Relaxed structures: Pmn21 Cu3PSe4(010) on Fm-3m CaF2(111)

1 cell of Cu3PSe4(010) on 4 of CaF2(111), with [001] along [1-21]; the film is strained by +4.6% and +0.5% in the plane and −1.7% along its normal. The learned potential PET-MAD placed the film on the substrate, for up to three pairs of terminations. DFT then relaxed up to 6 Å on each side of the interface, with the rest of the substrate held and the rest of the film rigid, and the same atoms of each slab alone.

The interface (24 Ca, 24 Cu, 48 F, 8 P and 32 Se atoms), relaxed in r2SCAN+rVV10:
136
Lattice="0 6.6465 0 -7.6747 0 0 0 0 57.6" pbc="T T F"
F -7.67 0.002 7.14
F -3.833 0.002 7.14
F -5.752 3.325 7.14
F -1.914 3.325 7.14
Ca -5.754 1.106 7.949
Ca -1.917 1.106 7.949
Ca -7.673 4.429 7.949
Ca -3.835 4.429 7.949
F -7.67 2.216 8.739
F -3.833 2.216 8.739
F -5.752 5.539 8.739
F -1.914 5.539 8.739
F -5.756 1.107 10.282
F -1.918 1.107 10.282
F -3.837 4.431 10.282
F 0 4.431 10.282
Ca -3.841 2.215 11.066
Ca -0.004 2.215 11.066
Ca -5.76 5.538 11.066
Ca -1.922 5.538 11.066
F -5.756 3.322 11.854
F -1.919 3.322 11.854
F -3.837 6.645 11.854
F 0 6.645 11.854
F -3.837 2.216 13.425
F 0 2.216 13.425
F -5.756 5.539 13.425
F -1.919 5.539 13.425
Ca -3.837 0 14.209
Ca 0 0 14.209
Ca -5.756 3.323 14.209
Ca -1.919 3.323 14.209
F -5.756 1.108 14.992
F -1.919 1.108 14.992
F -3.837 4.431 14.992
F 0 4.431 14.992
F -3.837 0 16.559
F 0 0 16.559
F -5.756 3.323 16.559
F -1.919 3.323 16.559
Ca -5.756 1.108 17.342
Ca -1.919 1.108 17.342
Ca -3.837 4.431 17.342
Ca 0 4.431 17.342
F -3.837 2.216 18.125
F 0 2.216 18.125
F -5.756 5.539 18.125
F -1.919 5.539 18.125
F -5.758 1.111 19.686
F -1.917 1.111 19.686
F -3.838 4.424 19.69
F -0.001 4.425 19.687
Ca -3.838 2.213 20.473
Ca -0.001 2.209 20.476
Ca -5.76 5.54 20.466
Ca -1.917 5.54 20.466
F -3.838 0.002 21.236
F -0.001 0 21.252
F -5.762 3.318 21.263
F -1.915 3.318 21.263
F -3.839 2.181 22.818
F -0.001 2.165 22.837
F -5.75 5.572 22.779
F -1.928 5.572 22.779
Ca -5.761 3.342 23.587
Ca -1.917 3.342 23.587
Ca -3.839 6.626 23.572
Ca -0.001 6.631 23.607
F -0.002 4.455 24.226
F -3.839 4.439 24.289
F -5.727 1.046 24.502
F -1.951 1.046 24.502
Se -5.776 3.481 26.687
Se -1.907 3.482 26.686
Cu -5.751 1.163 26.926
Cu -1.932 1.163 26.925
Se -0.004 6.562 27.401
P -0.004 4.232 27.63
Se -3.841 0.044 27.712
Cu -3.84 4.285 27.913
Cu -0.005 0.978 29.59
Se -0.005 3.432 29.742
P -3.841 0.96 29.83
Se -3.842 3.248 30.067
Cu -5.805 4.416 30.826
Cu -1.881 4.413 30.828
Se -5.727 0.168 30.874
Se -1.957 0.166 30.875
Cu -5.736 1.043 33.144
Cu -1.933 1.049 33.146
Se -5.82 3.475 33.058
Se -1.867 3.465 33.06
P -0.008 4.274 34.124
Se -0.007 6.592 34.056
Se -3.839 0.112 34.272
Cu -3.845 4.29 34.254
Cu -0.004 0.969 36.238
Se -7.673 3.434 36.22
P -3.839 0.948 36.368
Se -3.843 3.267 36.436
Cu -5.77 4.37 37.347
Cu -1.897 4.362 37.345
Se -5.699 0.141 37.433
Se -1.979 0.147 37.435
Se -5.82 3.475 39.584
Se -1.867 3.465 39.585
Cu -5.736 1.043 39.67
Cu -1.933 1.049 39.672
P -0.008 4.274 40.65
Se -0.007 6.592 40.582
Se -3.839 0.112 40.797
Cu -3.845 4.29 40.78
Se -7.673 3.434 42.746
Cu -0.004 0.969 42.763
P -3.839 0.948 42.894
Se -3.843 3.267 42.962
Cu -5.77 4.37 43.872
Cu -1.897 4.362 43.871
Se -5.699 0.141 43.959
Se -1.979 0.147 43.961
Se -5.82 3.475 46.109
Se -1.867 3.465 46.111
Cu -5.74 1.062 46.183
Cu -1.954 1.06 46.182
Se -0.01 6.573 47.019
P -0.008 4.267 47.126
Se -3.848 0.133 47.296
Cu -3.849 4.317 47.519
Cu -7.67 0.863 49.236
Se -0.005 3.4 49.201
P -3.839 0.94 49.423
Cu -1.967 4.647 49.625
Cu -5.724 4.656 49.629
Se -3.846 3.249 49.727
Se -5.676 0.174 50.481
Se -1.999 0.169 50.471

The strained slab of Pmn21 Cu3PSe4(010) alone (24 Cu, 8 P and 32 Se atoms), relaxed in r2SCAN+rVV10:
64
Lattice="0 6.6465 0 -7.6747 0 0 0 0 38.4" pbc="T T F"
Se -5.826 3.498 7.243
Se -1.86 3.498 7.24
Se -0.008 6.571 7.983
Cu -5.811 1.321 8.056
Cu -1.88 1.323 8.056
P -0.006 4.247 8.289
Se -3.845 0.073 8.488
Cu -3.841 4.231 8.464
Cu -0.009 1.003 10.176
Se -0.009 3.457 10.418
P -3.844 0.955 10.57
Se -3.847 3.267 10.685
Cu -5.796 4.412 11.519
Cu -1.898 4.408 11.522
Se -5.756 0.172 11.573
Se -1.935 0.169 11.575
Se -5.823 3.467 13.748
Se -1.87 3.457 13.749
Cu -5.739 1.035 13.834
Cu -1.937 1.04 13.836
Se -0.01 6.584 14.746
P -0.011 4.266 14.814
Cu -3.848 4.282 14.944
Se -3.842 0.104 14.961
Cu -0.007 0.961 16.927
Se -0.001 3.426 16.91
P -3.842 0.94 17.058
Se -3.846 3.259 17.126
Cu -5.773 4.362 18.036
Cu -1.9 4.353 18.035
Se -5.703 0.133 18.123
Se -1.982 0.139 18.125
Se -5.823 3.467 20.273
Se -1.87 3.457 20.275
Cu -5.739 1.035 20.36
Cu -1.937 1.04 20.361
P -0.011 4.266 21.34
Se -0.01 6.584 21.271
Se -3.842 0.104 21.487
Cu -3.848 4.282 21.47
Se -0.001 3.426 23.436
Cu -0.007 0.961 23.453
P -3.842 0.94 23.584
Se -3.846 3.259 23.652
Se -5.703 0.133 24.648
Cu -5.773 4.362 24.562
Cu -1.9 4.353 24.561
Se -1.982 0.139 24.651
Se -5.823 3.467 26.799
Se -1.87 3.457 26.801
Cu -5.743 1.053 26.872
Cu -1.957 1.051 26.872
Se -0.013 6.565 27.709
P -0.011 4.259 27.816
Se -3.851 0.125 27.985
Cu -3.852 4.309 28.209
Cu -7.673 0.855 29.925
Se -0.008 3.392 29.891
P -3.842 0.931 30.112
Cu -5.727 4.648 30.319
Cu -1.97 4.639 30.315
Se -3.849 3.24 30.417
Se -5.679 0.166 31.17
Se -2.002 0.161 31.16
